Relaxed surfaces of Y3InN (Pm-3m)

Miller indices refer to the conventional cell with roughly a = 4.8 Å. A slab's termination, or an adsorbate's site, needn't be the most stable one. Unless it was free, the lattice is the bulk crystal's, which may come from another functional.

A (100) slab (2 In, 2 N and 6 Y atoms), relaxed in r2SCAN with the first 5 atoms held:
10
Lattice="4.8096 0 0 0 4.8096 0 0 0 22.5145" pbc="T T F"
Y 2.405 0 6.307
Y 0 2.405 6.307
N 2.405 2.405 6.483
In 0 0 8.805
Y 2.405 2.405 8.805
Y 2.405 0 11.257
Y 0 2.405 11.257
N 2.405 2.405 11.267
In 0 0 13.425
Y 2.405 2.405 13.655

A (100) slab with O added as an adsorbate (4 In, 4 N, 1 O and 12 Y atoms), relaxed in r2SCAN with the first 10 atoms held:
21
Lattice="4.8096 4.8096 0 -4.8096 4.8096 0 0 0 22.5145" pbc="T T F"
Y -2.405 2.405 6.407
Y 2.405 2.405 6.407
In 0 0 6.633
In 0 4.81 6.633
N -2.405 2.405 8.805
Y 0 2.405 8.805
N 2.405 2.405 8.805
Y -2.405 4.81 8.805
Y 2.405 4.81 8.805
Y 0 7.214 8.805
In 0 0 11.174
Y -2.405 2.405 11.279
Y 2.405 2.405 11.279
In 0 4.81 11.34
N -2.405 2.405 13.603
N 2.405 2.405 13.603
Y 0 2.316 13.819
Y -2.494 4.81 13.819
Y 2.494 4.81 13.819
Y 0 7.303 13.819
O 0 0 14.425

A (100) slab with O added as an adsorbate (4 In, 4 N, 1 O and 12 Y atoms), relaxed in r2SCAN with the first 10 atoms held:
21
Lattice="4.8096 4.8096 0 -4.8096 4.8096 0 0 0 22.5145" pbc="T T F"
Y -2.405 2.405 6.407
Y 2.405 2.405 6.407
In 0 0 6.633
In 0 4.81 6.633
N -2.405 2.405 8.805
Y 0 2.405 8.805
N 2.405 2.405 8.805
Y -2.405 4.81 8.805
Y 2.405 4.81 8.805
Y 0 7.214 8.805
In 0 4.812 11.188
In 0 0.012 11.286
Y -2.397 2.401 11.283
Y 2.397 2.401 11.283
N -2.364 7.208 13.619
N 2.364 7.208 13.619
Y 0 7.574 13.742
Y -2.026 4.812 13.818
Y 2.026 4.812 13.818
Y 0 2.233 13.887
O 0 4.394 14.583
